Relaxed structures: amorphous Y45Ta24Ti22Sc9 oxide

A learned potential made each cell by melting and quenching, and DFT then relaxed it at 0 K.

A cell of the glass, with its volume free (O67Sc3Ta9Ti8Y16), relaxed in r2SCAN+rVV10:
103
Lattice="10.8869 0 0 0 10.8869 0 0 0 10.8869" pbc="T T T"
O 7.407 1.063 0.059
Ti 0.448 3.228 0.21
O 5.035 3.488 0.298
O 2.961 6.889 0.259
Y 0.847 6.69 0.402
O 5.568 5.767 0.546
Y 3.645 1.803 0.593
Ta 6.426 7.495 0.557
O 1.177 9.143 0.581
O 9.779 2.213 0.672
Y 3.369 8.991 0.876
O 7.249 9.307 0.935
O 2.475 3.851 0.974
O 7.557 4.007 1.224
O 0.038 4.808 1.233
O 5.077 10.571 1.296
O 7.956 6.855 1.461
Y 0.451 0.494 1.562
Sc 9.135 8.613 1.661
O 2.663 0.258 1.931
Ta 5.704 4.304 1.981
O 5.148 7.902 2.035
Y 7.996 1.878 2.096
O 0.721 2.626 2.326
Y 9.11 5.25 2.432
O 9.439 10.538 2.425
O 5.655 2.518 2.557
O 10.406 7.279 2.6
Ta 1.823 4.16 2.772
O 1.88 6.184 2.846
Ti 6.135 9.623 2.802
O 4.025 4.698 3.003
O 2.668 8.812 3.006
O 6.991 0.254 3.203
O 7.751 8.674 3.402
O 8.877 3.331 3.609
O 6.663 5.045 3.567
Y 3.767 7.103 3.744
O 0.929 0.43 3.926
Ta 2.591 10.516 3.888
O 0.262 4.745 4.033
Ti 0.496 6.576 4.089
O 4.138 0.683 4.306
O 2.338 3.111 4.263
O 5.341 8.942 4.342
Ti 8.573 10.307 4.27
Y 4.521 2.797 4.492
O 8.807 5.969 4.643
Y 0.194 2.413 5.021
O 9.317 0.949 5.089
Ta 7.914 4.229 5.072
Y 7.085 7.383 5.126
O 6.698 2.75 5.21
O 9.683 9.23 5.247
O 1.614 7.125 5.373
O 4.832 6.549 5.569
O 2.826 9.64 5.599
O 7.259 10.463 5.675
Y 4.993 10.469 6.097
O 9.159 3.37 6.311
Sc 7.757 1.444 6.482
O 4.346 3.621 6.52
O 6.853 5.22 6.452
O 0.597 0.7 6.598
Ti 10.077 10.493 6.638
O 3.402 1.226 7.111
O 1.029 3.47 7.116
Ta 4.974 5.378 7.07
O 7.433 7.812 7.222
Y 2.503 8.223 7.273
O 6.009 1.182 7.404
O 10.435 5.616 7.425
O 4.666 8.827 7.516
O 2.984 5.791 7.613
O 9.05 0.625 7.785
Ti 1.26 5.091 7.873
O 10.305 9.15 7.921
Ta 4.605 2.259 8.098
Ti 9.577 3.892 8.177
Y 1.548 1.491 8.428
Y 9.248 7.208 8.536
Ti 6.123 8.221 8.453
O 5.413 4.028 8.616
O 5.201 6.466 8.61
O 8.034 2.953 8.675
O 1.986 10.05 8.807
O 1.056 7.476 8.983
O 6.996 9.843 9.001
O 10.582 2.731 9.23
O 3.181 2.824 9.279
O 9.068 5.141 9.432
O 4.826 0.882 9.743
Sc 9.028 1.374 9.713
O 1.262 4.8 9.71
Ta 0.46 9.294 9.658
O 7.283 7.107 9.755
Y 7.05 4.551 9.972
Y 3.63 5.044 10.148
O 10.383 10.844 10.181
O 5.199 8.696 10.316
Ta 6.155 10.6 10.51
O 9.909 8.028 10.582
O 1.489 1.679 10.798

A cell of the glass, with its volume free (O66Sc4Ta8Ti8Y16), relaxed in r2SCAN+rVV10:
102
Lattice="11.0821 0 0 0 11.0821 0 0 0 11.0821" pbc="T T T"
Y 4.502 7.566 0.027
O 4.348 2.437 0.127
O 6.455 4.233 0.056
O 3.444 5.533 0.059
O 0.724 4.672 0.24
O 10.346 1.918 0.44
O 4.825 10.751 0.451
Y 8.224 2.988 0.641
Ta 4.618 4.156 0.841
Ta 1.076 2.748 0.889
O 0.18 7.282 0.947
Ti 6.447 10.469 1.013
O 6.381 8.486 1.127
O 0.324 10.085 1.35
Ti 9.947 0.094 1.423
O 2.813 7.895 1.431
O 7.861 0.954 1.511
O 5.423 6.067 1.462
O 1.9 1.223 1.613
O 9.253 4.731 1.59
Sc 1.777 6.027 1.604
O 8.832 9.581 1.581
O 2.625 3.865 1.694
Y 4.013 1.022 2.093
O 4.953 3.414 2.572
Y 10.193 8.163 2.642
O 0.342 3.277 2.727
Ta 6.356 7.12 2.704
O 5.928 0.057 2.793
O 10.309 0.683 2.987
O 3.216 10.088 2.997
O 7.603 3.055 3.126
Ti 10.183 4.571 3.149
O 0.108 6.019 3.121
O 8.155 7.231 3.178
Ta 7.318 1.208 3.421
O 2.79 6.214 3.371
Ta 2.981 8.222 3.406
Y 1.275 11.08 3.541
O 1.117 8.645 3.623
O 5.089 8.149 3.678
Y 2.538 3.861 3.921
O 6.271 5.606 3.888
O 3.046 1.595 4.19
Ti 5.962 3.771 4.328
O 8.385 0.185 4.505
O 9.782 8.957 4.644
O 5.971 1.82 4.722
O 9.346 4.748 4.812
O 4.304 3.881 5.204
O 0.934 4.033 5.353
O 3.046 8.258 5.447
Y 7.753 6.154 5.536
Y 0.549 8.367 5.747
Sc 5.022 8.735 5.721
O 0.971 10.573 5.703
O 4.646 10.704 5.743
Ti 4.203 1.297 5.797
O 7.188 8.584 5.825
Ta 8.554 9.86 5.817
O 6.838 4.112 5.893
Ta 10.631 4.559 6.408
O 10.393 6.518 6.507
O 5.701 6.695 6.497
O 7.85 0.164 6.982
O 2.593 1.252 7.045
O 9.457 3.192 7.035
Y 4.774 4.684 7.21
O 9.816 9.37 7.164
O 5.074 2.018 7.315
Y 7.356 2.358 7.338
O 2.943 6.276 7.52
Ta 1.347 11.004 7.593
O 1.414 8.946 7.723
O 4.775 8.676 7.812
O 7.884 6.254 7.857
Ti 3.044 7.988 7.921
O 0.395 4.386 8.11
Ti 6.404 7.555 8.08
O 10.862 0.708 8.242
Y 9.647 7.518 8.433
O 6.536 4.077 8.513
O 3.518 3.875 8.724
O 7.631 8.728 8.745
Y 8.817 10.817 8.873
Y 10.412 2.716 9.103
Y 3.539 1.796 9.153
O 2.276 10.856 9.248
O 8.367 1.825 9.316
Y 1.986 5.252 9.356
O 5.821 6.596 9.515
O 0.215 6.765 9.545
Ti 7.344 5.181 9.613
O 2.837 7.805 9.716
O 8.998 4.329 9.997
O 9.982 9.256 10.02
O 1.523 2.538 10.122
O 8.473 6.764 10.478
Y 0.984 8.815 10.636
O 7.385 10.481 10.557
Sc 8.224 8.665 10.929
Sc 10.17 5.806 11.066

A cell of the glass, with its volume free (O65Sc3Ta9Ti7Y16), relaxed in r2SCAN+rVV10:
100
Lattice="10.9027 0 0 0 10.9027 0 0 0 10.9027" pbc="T T T"
O 0.981 10.387 0.172
O 7.601 2.68 0.333
O 3.352 4.811 0.251
O 4.702 6.979 0.353
O 10.373 3.313 0.705
O 9.247 5.513 0.838
O 2.555 8.366 0.808
O 10.09 8.081 0.909
O 8.269 10.053 0.869
O 4.797 2.524 1.039
O 1.104 5.817 1.01
Ti 2.965 6.429 1.045
O 5.876 10.867 0.983
O 1.979 2.088 1.129
Ti 4.528 9.695 1.072
Y 10.787 1.177 1.151
O 7.267 7.714 1.508
Ta 0.786 8.985 1.491
O 6.202 4.962 1.643
Ti 3.568 1.729 2.032
Ta 5.726 6.689 2.045
O 3.274 10.741 1.961
Y 6.693 2.393 2.428
Sc 10.022 4.526 2.508
O 10.833 10.37 2.496
O 5.127 8.799 2.563
O 3.671 6.332 2.669
Y 7.303 9.708 2.88
O 10.88 2.351 3.242
O 8.51 3.492 3.233
O 1.291 8.204 3.154
O 8.001 0.801 3.403
O 5.018 1.105 3.446
O 3.106 2.752 3.623
O 0.982 4.884 3.661
O 6.041 6.605 3.932
Ti 1.381 3.183 4.044
O 9.313 5.9 4.005
O 5.913 3.57 4.097
O 8.901 8.742 4.152
Y 3.953 10.187 4.259
Sc 9.306 1.824 4.486
Y 2.124 6.668 4.605
Y 0.08 9.779 4.557
Y 7.47 4.757 4.803
O 1.962 10.681 4.864
Sc 4.717 2.412 5
O 3.694 8.176 5.112
O 6.105 9.316 5.145
Ta 9.244 7.274 5.301
O 0.272 7.747 5.546
Ta 5.407 7.494 5.587
O 10.301 0.583 5.7
O 1.203 2.959 5.806
O 7.425 6.803 5.853
O 8.822 3.145 5.989
O 4.377 5.864 5.977
O 3.99 0.703 6.142
O 6.296 1.717 6.393
Y 1.652 0.92 6.678
O 1.806 5.686 6.683
O 4.063 3.216 6.908
O 9.022 8.583 6.909
O 9.691 5.995 6.965
O 6.864 4.512 7.056
Y 7.3 9.917 7.055
Ta 7.557 2.815 7.431
Y 0.033 4.118 7.396
Ta 3.43 4.931 7.476
O 5.839 7.895 7.48
O 8.341 0.909 7.818
Ta 4.734 1.297 7.843
Y 0.01 7.841 7.792
O 0.552 10.103 8.041
Y 7.632 6.377 8.133
O 0.263 1.946 8.175
O 3.236 7.934 8.364
O 5.789 10.79 8.424
Ti 10.084 0.572 8.491
O 3.089 0.793 8.634
O 2.195 4.007 8.603
O 8.917 3.319 8.733
O 4.643 5.644 8.804
O 5.989 2.486 8.911
Ti 4.778 7.684 9.199
O 8.187 9.683 9.255
O 10.77 4.957 9.513
O 9.282 7.277 9.469
Y 2.312 9.617 9.525
O 0.937 7.651 9.785
O 6.703 7.683 9.835
O 7.427 5.024 9.909
O 4.442 9.325 10.137
Y 7.308 0.616 10.192
O 9.633 0.903 10.175
Ti 8.762 3.911 10.525
Y 5.476 4.214 10.543
Y 1.554 3.754 10.653
Ta 10.642 6.423 10.687
Ta 8.206 8.451 10.723

A cell of the glass, with its volume free (O63Sc3Ta8Ti8Y15), relaxed in r2SCAN+rVV10:
97
Lattice="10.7397 0 0 0 10.7397 0 0 0 10.7397" pbc="T T T"
O 8.232 2.794 0.202
O 3.333 3.51 0.239
O 9.289 6.183 0.364
O 5.943 9.993 0.734
O 0.804 8.722 0.934
Y 7.412 0.906 0.953
Ti 2.018 10.222 1.003
O 1.12 6.286 1.125
O 4.817 7.044 1.174
O 0.236 2.19 1.273
O 9.063 8.586 1.341
Y 1.415 4.126 1.466
O 5.745 4.499 1.521
Y 7.976 4.554 1.502
Ti 5.079 8.734 1.713
Y 4.732 2.627 1.852
O 3.4 9.46 1.947
Ta 10.337 7.01 2.002
O 9.09 0.286 2.282
O 1.412 0.204 2.545
O 6.651 2.014 2.625
O 3.366 4.414 2.718
O 10.355 5.129 2.734
Ta 10.49 1.354 2.894
O 8.402 6.794 2.962
Y 5.121 5.92 3.217
O 6.063 8.377 3.187
O 0.03 8.207 3.38
O 9.338 2.699 3.647
O 1.317 2.837 3.575
Y 8.619 9.125 3.566
O 7.088 4.691 3.752
O 4.183 2.123 4.04
O 3.451 7.423 4.055
Y 1.779 9.481 4.348
Ta 2.985 3.554 4.423
Sc 10.598 4.11 4.447
O 10.501 0.173 4.501
Y 7.233 2.655 4.595
Ti 7.927 6.238 4.678
O 7.199 10.255 4.857
O 4.248 4.917 5.106
O 1.613 4.914 5.163
O 3.832 10.368 5.209
Y 5.371 8.721 5.284
O 6.211 6.595 5.364
O 8.723 7.769 5.36
O 9.172 5.043 5.491
Ti 2.637 6.612 5.463
O 1.199 7.662 5.612
Ti 4.157 1.214 6.01
O 5.927 1.494 6.084
O 8.628 1.633 6.099
O 2.965 2.739 6.198
O 0.273 2.891 6.204
O 1.409 10.62 6.305
Ta 10.518 1.006 6.384
O 3.785 7.702 6.562
Ta 7.526 0.051 6.689
Sc 5.249 5.325 6.933
O 9.298 10.034 6.933
O 7.042 4.269 6.999
Y 10.18 7.85 7.029
Ti 1.59 4.108 7.228
O 2.872 5.511 7.239
O 6.288 9.387 7.177
Ti 8.893 4.695 7.32
O 0.217 5.302 7.734
O 8.532 6.379 7.933
O 3.924 0.915 7.97
O 0.173 1.048 8.18
O 1.471 8.195 8.185
O 7.058 0.834 8.418
O 9.066 3.341 8.44
Ta 3.219 7.367 8.432
Y 2.018 10.417 8.433
O 5.028 6.528 8.534
O 2.074 2.999 8.61
O 4.817 3.717 8.629
Y 6.943 3.001 9.014
O 3.732 9.015 9.248
Y 5.744 9.916 9.243
O 9.884 7.985 9.334
Ta 3.716 2.319 9.488
Ti 8.029 6.764 9.718
O 2.637 6.169 9.782
O 7.092 8.209 9.793
Y 10.252 2.196 9.943
Sc 0.541 6.037 9.854
O 7.029 5.243 10.083
O 8.919 0.128 10.255
O 0.377 4.207 10.324
O 0.737 10.608 10.274
O 2.984 0.789 10.547
O 5.471 1.891 10.476
Y 4.732 5.386 10.453
Ta 9.972 9.374 10.61

A cell of the glass, with its volume free (O66Sc3Ta8Ti8Y17), relaxed in r2SCAN+rVV10:
102
Lattice="10.9278 0 0 0 10.9278 0 0 0 10.9278" pbc="T T T"
Ti 0.405 7.811 0.095
Y 8.891 10.578 0.143
O 1.579 6.361 0.229
O 1.741 9.141 0.399
O 4.736 6.774 0.572
O 9.485 1.996 0.667
O 4.227 3.152 0.789
O 7.238 3.334 0.78
O 7.631 6.534 1.064
Y 5.857 5.103 1.437
Y 3.656 8.919 1.55
Y 5.608 1.524 1.675
O 9.897 4.721 1.687
O 10.358 7.694 1.657
Y 0.731 1.459 1.772
O 7.943 9.672 1.95
O 5.413 10.166 1.886
O 10.366 10.652 1.904
Ta 8.613 3.197 2.176
Ti 8.969 6.387 2.373
O 2.176 10.646 2.355
O 7.461 1.778 2.867
O 4.971 7.734 3.026
O 2.167 7.889 3.021
Ta 6.523 8.987 2.979
Sc 0.491 9.286 2.969
O 7.775 4.676 3.09
O 2.361 4.809 3.083
O 9.978 2.245 3.241
O 5.213 3.935 3.191
O 4.103 1.503 3.321
O 7.65 7.445 3.485
Y 8.799 0.142 3.568
O 1.784 2.204 3.639
Ta 3.442 3.391 3.702
Ti 2.701 0.381 3.999
O 9.97 6.384 3.969
Sc 0.874 5.67 4.127
O 3.818 9.645 4.226
O 0.814 0.007 4.421
Ta 3.516 7.705 4.419
O 9.913 9.198 4.422
O 6.797 10.083 4.444
Y 6.443 4.526 5.063
O 4.576 6.207 5.054
Y 10.886 2.367 5.23
O 1.804 7.013 5.296
O 3.662 3.544 5.49
Y 8.587 7.549 5.482
O 0.74 4.343 5.599
O 9.078 0.723 5.709
O 3.309 0.651 5.848
O 6.928 2.532 5.814
O 8.172 5.473 5.999
Y 5.114 10.144 6.134
Sc 10.614 10.231 6.061
O 6.35 8.036 6.254
O 3.74 8.279 6.345
O 1.427 9.524 6.785
O 0.582 1.068 6.864
Ti 5.078 6.93 6.853
Ta 7.942 1.641 7.037
O 9.539 2.874 7.058
O 5.497 4.921 7.146
Y 2.381 4.185 7.215
Ta 1.617 7.681 7.16
O 9.226 9.137 7.154
O 10.743 7.074 7.29
Ti 2.355 0.533 7.418
O 6.614 0.265 7.484
O 2.845 6.241 7.606
Y 9.501 5.01 7.729
O 3.768 10.422 8.148
O 2.487 2.184 8.239
O 7.233 2.981 8.478
O 0.627 4.272 8.546
O 8.097 6.739 8.525
O 5.098 7.228 8.617
Y 0.12 2.075 8.822
Ta 5.51 3.963 8.773
Ta 9.265 8.196 8.789
O 1.984 8.2 9.01
O 8.98 1.117 9.069
O 1.361 0.103 9.178
O 4.951 2.16 9.218
O 3.635 4.332 9.275
Y 5.554 10.897 9.492
O 9.339 3.825 9.741
O 7.76 9.111 9.707
Y 3.351 6.557 9.84
Ti 2.614 9.882 9.8
O 10.286 6.727 9.858
O 10.333 9.226 10.049
O 6.197 5.032 10.074
Ti 8.166 2.5 10.154
Y 6.557 7.313 10.192
Ti 3.306 2.44 10.325
O 4.327 9.149 10.351
Y 0.233 4.713 10.732
O 3.562 0.667 10.769
O 6.988 0.892 10.853
O 1.388 2.677 10.87

A cell of the glass, with its volume free (O67Sc3Ta9Ti8Y16), relaxed in r2SCAN+rVV10:
103
Lattice="10.9364 0 0 0 10.9364 0 0 0 10.9364" pbc="T T T"
Ti 8.406 6.558 0.292
O 3.31 9.966 0.314
Y 4.881 0.66 0.396
O 1.775 3.841 0.399
O 4.693 7.441 0.423
O 9.182 0.397 0.537
O 10.115 2.875 0.72
O 0.83 9.087 0.835
Sc 10.918 4.768 0.971
O 5.922 4.987 1.043
O 6.427 10.164 1.148
O 4.403 2.753 1.196
Sc 8.353 9.606 1.268
Ta 1.73 10.79 1.263
O 7.432 7.598 1.43
O 7.105 2.56 1.46
O 9.103 5.53 1.601
O 1.166 6.554 1.612
O 3.222 0.785 2.01
Y 5.407 8.479 2.21
O 0.695 1.098 2.34
Y 2.429 2.799 2.324
Y 9.163 1.79 2.422
Ta 5.683 3.509 2.387
Ti 0.468 8.137 2.398
O 9.673 8.246 2.56
O 0.678 4.214 3.09
O 3.719 4.515 3.087
O 1.651 9.677 3.128
O 8.535 10.655 3.102
O 3.579 7.262 3.324
Sc 2.052 5.747 3.364
Y 8.111 6.367 3.466
O 4.294 9.745 3.628
O 8.603 3.644 3.651
O 6.375 4.789 3.73
O 5.713 2.195 3.818
O 6.241 7.474 3.918
O 1.18 7.503 4.09
O 10.307 1.937 4.367
O 2.556 2.302 4.548
Ta 2.905 8.697 4.473
Y 1.009 0.549 4.611
O 9.955 5.808 4.62
Ta 10.197 3.85 4.683
Y 4.8 5.89 4.741
Ti 8.603 9.981 4.784
Y 4.896 0.512 5.023
O 8.452 8.157 5.125
O 6.661 10.017 5.167
O 10.5 9.838 5.254
Y 6.974 3.416 5.517
O 2.624 5.475 5.495
O 2.858 10.434 5.559
Y 10.63 7.548 5.778
Ti 6.504 8.243 5.83
O 4.467 8.16 5.863
Ta 2.662 3.532 5.999
O 4.611 3.852 6.041
O 0.715 3.692 6.114
O 6.658 6.152 6.09
O 9.047 3.714 6.244
O 8.653 0.14 6.347
O 2.036 8.225 6.357
O 6.272 1.596 6.521
O 0.577 0.831 6.898
O 3.006 1.875 7.059
Ti 10.208 10.591 7.216
Ta 3.32 9.475 7.398
O 4.819 10.603 7.433
O 0.293 6.141 7.465
O 6.934 8.627 7.501
O 10.202 8.739 7.711
Y 2.476 6.415 7.794
O 6.798 4.04 7.886
Ti 6.997 5.839 7.873
Y 7.021 10.884 7.851
Y 4.952 2.54 8.017
Y 10.224 4.157 7.991
O 8.824 6.243 7.961
O 2.624 4.184 8.089
Ti 1.86 1.302 8.455
O 2.088 10.422 8.462
O 5.326 6.342 8.552
O 3.53 8.182 8.705
O 9.48 0.243 8.815
O 0.545 2.517 8.972
Ta 10.24 7.259 8.964
O 8.956 2.812 9.326
O 1.103 7.464 9.377
O 6.197 1.378 9.533
O 3.271 1.935 9.613
O 4.878 3.951 9.827
Ti 2.937 3.814 9.946
O 7.228 5.716 10.032
O 10.147 5.597 10.149
O 3.178 5.76 10.136
Ta 10.124 1.526 10.22
Y 7.125 3.322 10.312
Ta 5.149 5.881 10.409
O 9.178 8.089 10.417
O 0.976 0.702 10.607
Y 2.582 7.928 10.812
